Relaxed structures: P-6m2 LiPd(10-10) on I4/mmm K2UO4(001)

3 cells of LiPd(10-10) on 2 of K2UO4(001), with [0001] along [010]; the film is strained by +4.5% and +4.2% in the plane and −2.7% along its normal. The learned potential PET-MAD placed the film on the substrate, for up to three pairs of terminations. DFT then relaxed up to 6 Å on each side of the interface, with the rest of the substrate held and the rest of the film rigid, and the same atoms of each slab alone.

The interface (12 K, 15 Li, 24 O, 15 Pd and 6 U atoms), relaxed in r2SCAN+rVV10:
72
Lattice="4.3129 0 0 0 8.6258 0 0 0 43.2" pbc="T T F"
O 4.308 0.007 6.947
K 2.154 2.157 6.896
O 4.308 4.32 6.947
K 2.154 6.47 6.896
O 2.152 0.001 8.851
U 4.309 0.004 8.864
O 4.304 2.16 8.858
O 2.152 4.314 8.851
U 4.309 4.317 8.864
O 4.304 6.473 8.858
O 4.309 0.005 10.794
O 4.309 4.318 10.794
K 2.156 2.163 10.861
K 2.156 6.476 10.861
K 0 0 13.412
K 0 4.313 13.412
O 2.156 2.156 13.471
O 2.156 6.469 13.471
O 2.156 0 15.408
O 0 2.156 15.408
U 2.156 2.156 15.408
O 2.156 4.313 15.408
O 0 6.469 15.408
U 2.156 6.469 15.408
O 2.156 2.156 17.343
O 2.156 6.469 17.343
K 0 0 17.402
K 0 4.313 17.402
K 2.13 2.15 19.946
O 4.283 4.451 20.021
K 2.131 6.463 19.964
O 4.283 8.474 20.021
O 4.283 2.149 21.757
O 2.125 4.307 21.932
U 4.281 4.306 21.943
O 2.125 8.617 21.932
U 4.281 8.618 21.942
O 4.283 6.462 22.121
K 2.122 2.148 23.75
O 4.273 0.191 23.886
O 4.273 4.107 23.886
K 2.131 6.461 23.91
Li 4.273 0.536 25.761
Li 4.273 3.751 25.76
Pd 2.19 2.141 26.791
Pd 2.11 4.987 26.839
Li 4.276 6.454 26.804
Pd 2.11 7.921 26.839
Li 0.724 2.14 28.837
Pd 2.921 0.707 28.93
Pd 2.921 3.574 28.93
Pd 2.888 6.453 28.959
Li 0.777 4.964 29.085
Li 0.777 7.941 29.085
Pd 3.501 2.14 31.111
Pd 3.472 5.011 31.125
Pd 3.472 7.895 31.125
Li 1.365 0.7 31.742
Li 1.365 3.575 31.742
Li 1.365 6.451 31.742
Pd 3.523 0.704 33.366
Pd 3.523 3.579 33.366
Pd 3.523 6.454 33.366
Li 1.371 2.144 34.081
Li 1.371 5.019 34.081
Li 1.371 7.894 34.081
Pd 3.525 2.143 35.653
Pd 3.525 5.018 35.653
Pd 3.525 7.893 35.653
Li 1.368 0.704 36.475
Li 1.368 3.579 36.475
Li 1.368 6.454 36.475

The strained slab of P-6m2 LiPd(10-10) alone (15 Li and 15 Pd atoms), relaxed in r2SCAN+rVV10:
30
Lattice="4.3129 0 0 0 8.6258 0 0 0 23.04" pbc="T T F"
Li 4.222 0.702 6.419
Li 4.223 3.577 6.425
Li 4.222 6.452 6.416
Pd 2.074 2.139 6.806
Pd 2.074 5.016 6.806
Pd 2.074 7.89 6.806
Pd 2.985 0.702 8.877
Pd 2.985 3.578 8.878
Pd 2.985 6.453 8.877
Li 0.847 2.139 9.071
Li 0.847 5.015 9.071
Li 0.847 7.89 9.07
Pd 3.475 2.14 11.087
Pd 3.475 5.016 11.087
Pd 3.475 7.891 11.087
Li 1.341 0.701 11.72
Li 1.341 3.576 11.72
Li 1.341 6.451 11.72
Pd 3.499 0.704 13.344
Pd 3.499 3.579 13.344
Pd 3.499 6.455 13.344
Li 1.347 2.144 14.059
Li 1.347 5.02 14.059
Li 1.347 7.895 14.059
Pd 3.501 2.143 15.631
Pd 3.501 5.018 15.631
Pd 3.501 7.894 15.631
Li 1.344 0.704 16.454
Li 1.344 3.579 16.454
Li 1.344 6.455 16.454
